Relaxed crystal structures

Y2CI2 (P-3m1), relaxed in rev-vdW-DF2:
{"group": "P-3m1", "cell": {"a": 3.843, "c": 10.45}, "sites": [["C", "1a", 0, 0, 0], ["Y", "2d", "1/3", "2/3", 0.1252], ["I", "2d", "2/3", "1/3", 0.3318]]}

Y2CICl (P3m1), relaxed in rev-vdW-DF2:
{"group": "P3m1", "cell": {"a": 3.773, "c": 9.811}, "sites": [["C", "1a", 0, 0, 0], ["Y", "1b", "1/3", "2/3", 0.1354], ["Y", "1c", "2/3", "1/3", 0.8652], ["Cl", "1c", "2/3", "1/3", 0.3094], ["I", "1b", "1/3", "2/3", 0.643]]}

Y2CI2 (P-3c1), relaxed in rev-vdW-DF2:
{"group": "P-3c1", "cell": {"a": 10.172, "c": 21.377}, "sites": [["C", "2b", 0, 0, 0], ["C", "12g", 0.2863, 0.8574, 0], ["Y", "4d", "1/3", "2/3", 0.061], ["Y", "12g", 0.1895, 0.2383, 0.061], ["Y", "12g", 0.4773, 0.0954, 0.0613], ["I", "4d", "2/3", "1/3", 0.163], ["I", "12g", 0.8104, 0.7611, 0.1615], ["I", "12g", 0.5237, 0.9038, 0.1625]]}
